Relaxed structures: amorphous B0.8Sr0.2O1.4 on 4H-SiC

The learned potential PET-MAD made the insulator by melting and quenching. DFT then relaxed each cell, the stacks only partly.

A periodic stack with two interfaces, and hydrogen caps where the channel is cut (B40C120H24O82Si120Sr10), relaxed in r2SCAN:
396
Lattice="9.2284 5.328 0 -9.2284 5.328 0 0 0 50.9827" pbc="T T T"
Si -1.499 2.69 0.047
Si -3.122 5.275 -0.004
Si 9.184 5.311 0.036
Si -6.179 5.352 0.041
Si -1.519 8.033 0.045
Si 1.549 7.975 0.019
Si -4.606 2.69 0.061
C 1.531 4.406 0.55
C 4.598 4.479 0.507
C -3.055 1.783 0.599
C 0.017 1.765 0.633
C -6.107 7.123 0.634
C -3.061 7.082 0.567
C 0.001 7.071 0.593
C 3.091 7.114 0.647
C 1.521 9.761 0.606
C -1.574 4.442 0.675
C 7.68 4.442 0.737
C -4.655 4.454 0.666
Si -3.069 1.773 2.508
Si 0.004 1.773 2.519
Si 3.088 1.783 2.516
Si -4.623 4.445 2.535
Si -1.546 4.443 2.535
Si 1.539 4.429 2.484
Si 4.608 4.45 2.47
Si -3.073 7.095 2.494
Si -0.001 7.095 2.503
Si 3.081 7.103 2.521
Si 1.534 9.763 2.512
Si 7.688 4.443 2.558
C -1.538 0.888 3.142
C 1.538 0.888 3.142
C -6.152 3.552 3.142
C -3.076 3.552 3.142
C 0 3.552 3.142
C 3.076 3.552 3.142
C 6.152 3.552 3.142
C -4.614 6.216 3.142
C -1.538 6.216 3.142
C 1.538 6.216 3.142
C 4.614 6.216 3.142
C 0 8.88 3.142
Si -1.538 0.888 5.036
Si 1.538 0.888 5.036
Si -6.152 3.552 5.036
Si -3.076 3.552 5.036
Si 0 3.552 5.036
Si 3.076 3.552 5.036
Si 6.152 3.552 5.036
Si -4.614 6.216 5.036
Si -1.538 6.216 5.036
Si 1.538 6.216 5.036
Si 4.614 6.216 5.036
Si 0 8.88 5.036
C -3.076 1.776 5.666
C 0 1.776 5.666
C 3.076 1.776 5.666
C -7.69 4.44 5.666
C -4.614 4.44 5.666
C -1.538 4.44 5.666
C 1.538 4.44 5.666
C 4.614 4.44 5.666
C 7.69 4.44 5.666
C -3.076 7.104 5.666
C 0 7.104 5.666
C 3.076 7.104 5.666
Si -3.076 1.776 7.554
Si 0 1.776 7.554
Si 3.076 1.776 7.554
Si -7.69 4.44 7.554
Si -4.614 4.44 7.554
Si -1.538 4.44 7.554
Si 1.538 4.44 7.554
Si 4.614 4.44 7.554
Si 7.69 4.44 7.554
Si -3.076 7.104 7.554
Si 0 7.104 7.554
Si 3.076 7.104 7.554
C 0 0 8.178
C -4.614 2.664 8.178
C -1.538 2.664 8.178
C 1.538 2.664 8.178
C 4.614 2.664 8.178
C -6.152 5.328 8.178
C -3.076 5.328 8.178
C 0 5.328 8.178
C 3.076 5.328 8.178
C 6.152 5.328 8.178
C -1.538 7.992 8.178
C 1.538 7.992 8.178
Si 0 0 10.071
Si -4.614 2.664 10.071
Si -1.538 2.664 10.071
Si 1.538 2.664 10.071
Si 4.614 2.664 10.071
Si -6.152 5.328 10.071
Si -3.076 5.328 10.071
Si 0 5.328 10.071
Si 3.076 5.328 10.071
Si 6.152 5.328 10.071
Si -1.538 7.992 10.071
Si 1.538 7.992 10.071
C -3.076 1.776 10.702
C 0 1.776 10.702
C 3.076 1.776 10.702
C -7.69 4.44 10.702
C -4.614 4.44 10.702
C -1.538 4.44 10.702
C 1.538 4.44 10.702
C 4.614 4.44 10.702
C 7.69 4.44 10.702
C -3.076 7.104 10.702
C 0 7.104 10.702
C 3.076 7.104 10.702
H -3.076 1.776 11.772
H 0 1.776 11.772
H 3.076 1.776 11.772
H -7.69 4.44 11.772
H -4.614 4.44 11.772
H -1.538 4.44 11.772
H 1.538 4.44 11.772
H 4.614 4.44 11.772
H 7.69 4.44 11.772
H -3.076 7.104 11.772
H 0 7.104 11.772
H 3.076 7.104 11.772
H -3.076 1.776 15.632
H 0 1.776 15.632
H 3.076 1.776 15.632
H -7.69 4.44 15.632
H -4.614 4.44 15.632
H -1.538 4.44 15.632
H 1.538 4.44 15.632
H 4.614 4.44 15.632
H 7.69 4.44 15.632
H -3.076 7.104 15.632
H 0 7.104 15.632
H 3.076 7.104 15.632
C -3.076 1.776 16.702
C 0 1.776 16.702
C 3.076 1.776 16.702
C -7.69 4.44 16.702
C -4.614 4.44 16.702
C -1.538 4.44 16.702
C 1.538 4.44 16.702
C 4.614 4.44 16.702
C 7.69 4.44 16.702
C -3.076 7.104 16.702
C 0 7.104 16.702
C 3.076 7.104 16.702
Si 0 0 17.333
Si -4.614 2.664 17.333
Si -1.538 2.664 17.333
Si 1.538 2.664 17.333
Si 4.614 2.664 17.333
Si -6.152 5.328 17.333
Si -3.076 5.328 17.333
Si 0 5.328 17.333
Si 3.076 5.328 17.333
Si 6.152 5.328 17.333
Si -1.538 7.992 17.333
Si 1.538 7.992 17.333
C 0 0 19.227
C -4.614 2.664 19.227
C -1.538 2.664 19.227
C 1.538 2.664 19.227
C 4.614 2.664 19.227
C -6.152 5.328 19.227
C -3.076 5.328 19.227
C 0 5.328 19.227
C 3.076 5.328 19.227
C 6.152 5.328 19.227
C -1.538 7.992 19.227
C 1.538 7.992 19.227
Si -3.076 1.776 19.85
Si 0 1.776 19.85
Si 3.076 1.776 19.85
Si -7.69 4.44 19.85
Si -4.614 4.44 19.85
Si -1.538 4.44 19.85
Si 1.538 4.44 19.85
Si 4.614 4.44 19.85
Si 7.69 4.44 19.85
Si -3.076 7.104 19.85
Si 0 7.104 19.85
Si 3.076 7.104 19.85
C -3.076 1.776 21.738
C 0 1.776 21.738
C 3.076 1.776 21.738
C -7.69 4.44 21.738
C -4.614 4.44 21.738
C -1.538 4.44 21.738
C 1.538 4.44 21.738
C 4.614 4.44 21.738
C 7.69 4.44 21.738
C -3.076 7.104 21.738
C 0 7.104 21.738
C 3.076 7.104 21.738
Si -1.538 0.888 22.369
Si 1.538 0.888 22.369
Si -6.152 3.552 22.369
Si -3.076 3.552 22.369
Si 0 3.552 22.369
Si 3.076 3.552 22.369
Si 6.152 3.552 22.369
Si -4.614 6.216 22.369
Si -1.538 6.216 22.369
Si 1.538 6.216 22.369
Si 4.614 6.216 22.369
Si 0 8.88 22.369
C -1.538 0.888 24.262
C 1.538 0.888 24.262
C -6.152 3.552 24.262
C -3.076 3.552 24.262
C 0 3.552 24.262
C 3.076 3.552 24.262
C 6.152 3.552 24.262
C -4.614 6.216 24.262
C -1.538 6.216 24.262
C 1.538 6.216 24.262
C 4.614 6.216 24.262
C 0 8.88 24.262
Si 4.62 4.436 24.842
Si -0.001 1.767 24.91
Si -4.622 4.442 24.896
Si -1.536 4.441 24.903
Si 1.54 4.438 24.855
Si 7.686 4.44 24.931
Si -6.151 7.1 24.918
Si -3.079 7.112 24.908
Si 0.002 7.1 24.921
Si 3.081 7.11 24.892
Si 6.149 7.09 24.876
Si 1.535 9.768 24.865
C 1.549 4.434 26.699
C 4.614 4.431 26.66
C 6.146 7.067 26.745
C 1.53 9.763 26.695
C -0.006 1.757 26.842
C -4.625 4.448 26.795
C -1.539 4.435 26.829
C -6.156 7.09 26.847
C -3.085 7.125 26.81
C 0.011 7.083 26.848
C 3.095 7.117 26.801
C 7.677 4.44 26.866
Si 3.102 5.309 27.274
Si -1.574 2.627 27.37
Si -4.569 2.667 27.373
Si 1.536 2.685 27.388
Si 4.598 2.721 27.422
Si -6.204 5.292 27.438
Si 0.053 5.285 27.413
Si 6.074 5.292 27.431
Si -3.095 5.356 27.377
Si 1.557 8.024 27.398
Si 0.037 10.604 27.443
Si -1.535 7.981 27.493
O 3.238 5.148 28.883
O -1.803 2.544 29.027
O -4.267 2.734 29.026
O 1.479 2.932 29.023
O 4.563 3.07 29.022
O -3.176 5.374 29.014
O 1.664 8.314 28.996
O 0.326 5.049 29.051
O -6.459 5.11 29.056
O 5.704 5.231 29.061
O -1.552 7.968 29.087
O 0.297 10.421 29.075
B 4.42 4.461 29.467
B 1.567 9.697 29.505
B 1.255 4.159 29.581
B -3.025 2.737 29.682
B -3.153 5.925 30.237
B -1.485 7.762 30.499
O -2.028 6.407 30.834
O 1.653 4.383 30.895
O 4.135 4.577 30.902
O -2.992 2.85 31.011
O -4.277 5.739 31.042
O 1.571 9.589 30.982
Sr 7.582 5.84 31.08
O -0.17 7.906 31.053
O -2.397 8.778 31.156
Sr -5.429 3.24 31.261
B 2.883 4.779 31.389
B 0.372 9.05 31.569
Sr -1.117 4.403 32.092
B -3.169 8.665 32.237
B -4.372 6.352 32.261
O 2.794 5.539 32.548
O -3.922 7.571 32.605
O -0.123 9.782 32.571
O -0.745 2.099 32.769
O 6.046 4.356 33.189
O -5.023 5.649 33.268
O -2.835 4.787 33.729
B 2.023 5.426 33.663
O 3.045 8.377 33.692
O 1.122 4.347 33.827
Sr -7.457 5.091 33.811
B -0.791 1.997 34.072
B -3.948 5.278 34.197
B 5.465 4.069 34.395
O 4.088 4.014 34.516
B 3.097 7.351 34.526
O 2.087 6.369 34.612
O -1.862 1.483 34.794
B 1.19 3.396 34.816
O 0.302 2.364 34.9
O 4.158 7.048 35.384
O 6.236 3.754 35.495
O -4.251 5.65 35.506
B 3.509 3.601 35.686
O 2.182 3.35 35.761
O 0.799 9.996 36.012
B -2.077 1.338 36.124
B 4.941 7.752 36.224
B 9.103 5.322 36.485
B -3.593 8.475 36.584
O -4.614 3.649 36.691
B -4.219 4.959 36.682
O 6.067 7.132 36.75
O 4.266 3.308 36.784
O 8.083 5.977 36.941
O -2.921 7.678 37.425
O 0.602 4.725 37.916
O -3.945 5.545 37.874
B -3.62 6.818 38.288
B 0.005 5.673 38.483
O -7.394 6.063 38.613
O -0.549 6.609 39.112
Sr 1.673 3.068 39.3
B -7.292 5.055 39.348
O -4.034 7.191 39.498
O 1.947 9.389 40.13
O -0.582 2.748 40.209
B -3.844 8.403 40.229
O 4.103 3.671 40.385
B -1.779 2.946 40.561
Sr -0.378 8.317 40.722
O -2.681 8.777 40.685
O -2.961 3.164 40.935
B 3.681 4.836 41.039
O 2.231 4.752 41.142
O 4.356 5.856 41.459
Sr 3.898 8.082 41.567
B 1.416 5.703 41.725
O 1.502 7.005 41.743
O 0.262 5.03 42.32
B -0.649 5.188 43.2
O -1.553 5.308 44.028
O -4.813 2.966 44.108
B -3.794 2.344 44.538
O -2.811 1.771 45.054
O -5.075 6.037 45.839
O 1.038 8.314 45.771
Sr -6.099 3.887 46.24
Sr -2.512 5.51 46.279
B -5.746 6.814 46.664
B 0.636 7.483 46.685
O -0.753 7.314 47.006
O 3.916 2.715 47.158
Sr -1.973 1.601 47.319
O -0.946 3.914 47.335
O -6.948 6.36 47.305
O -3.845 3.721 47.364
O 1.554 6.622 47.377
O -2.989 7.8 47.375
B -1.668 8.268 47.381
O -1.429 9.632 47.502
B -4.218 8.022 47.966
B -0.796 3.999 48.636
B -3.889 3.872 48.686
B -6.979 6.511 48.682
B 1.948 6.66 48.671
B -1.429 9.804 48.947
O 1.65 2.247 49.32
O -3.289 4.985 49.335
O -0.212 5.053 49.348
O 6.558 5.262 49.346
O 2.723 5.667 49.276
O -4.422 8.05 49.311
O -4.515 2.858 49.412
O -1.345 2.89 49.395
O 8.968 5.232 49.394
O -6.306 5.51 49.373
O 1.619 7.818 49.369
O -1.46 8.409 49.445
Si 3.016 5.388 50.896
Si -4.57 8.012 50.932
Si 1.57 2.593 50.957
Si -0.052 5.271 50.975
Si 6.208 5.33 50.961
